Relaxed structures: bilayer CaCl2O4

The layers stand free in vacuum.

One layer alone (2 Ca, 4 Cl and 8 O atoms), relaxed in r2SCAN+rVV10:
14
Lattice="5.6797 0 0 0 5.6988 0 0 0 25.92" pbc="T T F"
Cl 2.84 0 13.887
Cl 0 2.849 13.887
O 1.929 0.913 14.782
O 4.769 1.936 14.782
O 0.911 3.763 14.782
O 3.751 4.786 14.782
Ca 0 0 15.996
Ca 2.84 2.849 15.996
O 3.751 0.913 17.211
O 0.911 1.937 17.211
O 4.768 3.762 17.211
O 1.929 4.786 17.211
Cl 2.84 0 18.105
Cl 0 2.849 18.105
